Relaxed structures: Mo(110) on N-ended Ta2N(11−21) (ε-Fe2N structure)

The metal film is strained to fit the substrate, and the learned potential PET-MAD placed it. DFT then relaxed the substrate's upper half and the film's two nearest planes, with the rest of the film rigid.

The substrate's slab alone (24 N and 48 Ta atoms), relaxed in r2SCAN+rVV10:
72
Lattice="7.2167 0 0 2.8489 14.1494 0 0 0 27.6797" pbc="T T F"
N 1.862 1.575 5.519
N 7.181 3.943 5.5
N 3.287 8.649 5.519
N 8.605 11.017 5.5
Ta 6.937 1.785 5.663
Ta 5.106 4.09 5.674
Ta 3.019 6.564 5.656
Ta 8.361 8.86 5.663
Ta 6.53 11.165 5.674
Ta 4.444 13.639 5.656
Ta 3.993 1.327 5.938
Ta 2.045 3.654 5.948
Ta 7.42 6.055 5.875
Ta 5.418 8.402 5.938
Ta 3.469 10.729 5.948
Ta 8.844 13.13 5.875
N 3.555 4.91 6.831
N 4.979 11.984 6.831
Ta 1.729 1.429 7.822
Ta 5.095 6.152 7.803
Ta 3.154 8.504 7.822
Ta 6.52 13.227 7.803
Ta 7.042 3.779 7.851
Ta 8.466 10.854 7.851
N 7.208 5.921 7.96
N 8.632 12.995 7.96
Ta 5.968 0.986 8.215
Ta 4.059 3.332 8.212
Ta 2.098 5.686 8.199
Ta 7.393 8.061 8.215
Ta 5.484 10.407 8.212
Ta 3.522 12.761 8.199
N 7.47 2.177 9.187
N 3.608 6.893 9.187
N 8.894 9.252 9.187
N 5.033 13.968 9.187
Ta 3.658 1.079 10.135
Ta 7.064 5.78 10.135
Ta 5.082 8.154 10.135
Ta 8.488 12.854 10.135
Ta 1.72 3.397 10.176
Ta 3.144 10.472 10.176
N 3.84 3.192 10.396
N 5.264 10.266 10.396
Ta 0.678 0.546 10.533
Ta 4.054 5.289 10.523
Ta 2.103 7.62 10.533
Ta 5.478 12.364 10.523
Ta 5.979 2.891 10.59
Ta 7.403 9.966 10.59
N 5.6 6.584 11.441
N 7.024 13.659 11.441
Ta 5.637 0.681 12.46
Ta 3.674 2.985 12.519
Ta 7.061 7.755 12.46
Ta 5.098 10.06 12.519
Ta 1.761 5.394 12.585
Ta 3.185 12.469 12.585
Ta 0.781 2.565 12.671
Ta 6.019 4.878 12.656
Ta 2.206 9.64 12.671
Ta 7.444 11.953 12.656
Ta 2.652 0.197 12.768
N 0.534 0.436 12.829
Ta 4.076 7.272 12.768
N 1.958 7.511 12.829
N 3.858 5.105 12.854
N 5.283 12.18 12.854
N 4.121 1.351 13.6
N 7.648 4.281 13.601
N 5.545 8.425 13.6
N 9.072 11.356 13.601

The strained film alone (64 Mo atoms), relaxed in r2SCAN+rVV10:
64
Lattice="7.2167 0 0 2.8489 14.1494 0 0 0 27.6797" pbc="T T F"
Mo 3.949 0.242 15.494
Mo 6.383 1.126 15.494
Mo 1.599 2.01 15.494
Mo 4.032 2.895 15.494
Mo 6.466 3.779 15.494
Mo 1.682 4.663 15.494
Mo 4.116 5.548 15.494
Mo 6.549 6.432 15.494
Mo 1.765 7.316 15.494
Mo 4.199 8.201 15.494
Mo 6.632 9.085 15.494
Mo 9.065 9.969 15.494
Mo 4.282 10.854 15.494
Mo 6.715 11.738 15.494
Mo 9.148 12.622 15.494
Mo 4.365 13.507 15.494
Mo 0.344 0.237 17.737
Mo 2.778 1.121 17.737
Mo 5.211 2.006 17.737
Mo 7.644 2.89 17.737
Mo 2.861 3.774 17.737
Mo 5.294 4.659 17.737
Mo 7.727 5.543 17.737
Mo 2.944 6.427 17.737
Mo 5.377 7.312 17.737
Mo 7.81 8.196 17.737
Mo 3.027 9.08 17.737
Mo 5.46 9.965 17.737
Mo 7.894 10.849 17.737
Mo 3.11 11.733 17.737
Mo 5.543 12.618 17.737
Mo 7.977 13.502 17.737
Mo 3.951 0.234 20.052
Mo 6.384 1.118 20.052
Mo 1.601 2.003 20.052
Mo 4.034 2.887 20.052
Mo 6.467 3.771 20.052
Mo 1.684 4.656 20.052
Mo 4.117 5.54 20.052
Mo 6.551 6.424 20.052
Mo 1.767 7.309 20.052
Mo 4.2 8.193 20.052
Mo 6.634 9.077 20.052
Mo 9.067 9.962 20.052
Mo 4.284 10.846 20.052
Mo 6.717 11.73 20.052
Mo 9.15 12.615 20.052
Mo 4.367 13.499 20.052
Mo 0.343 0.234 22.275
Mo 2.776 1.118 22.275
Mo 5.209 2.002 22.275
Mo 7.643 2.887 22.275
Mo 2.859 3.771 22.275
Mo 5.292 4.655 22.275
Mo 7.726 5.54 22.275
Mo 2.942 6.424 22.275
Mo 5.375 7.309 22.275
Mo 7.809 8.193 22.275
Mo 3.025 9.077 22.275
Mo 5.459 9.962 22.275
Mo 7.892 10.846 22.275
Mo 3.108 11.73 22.275
Mo 5.542 12.615 22.275
Mo 7.975 13.499 22.275
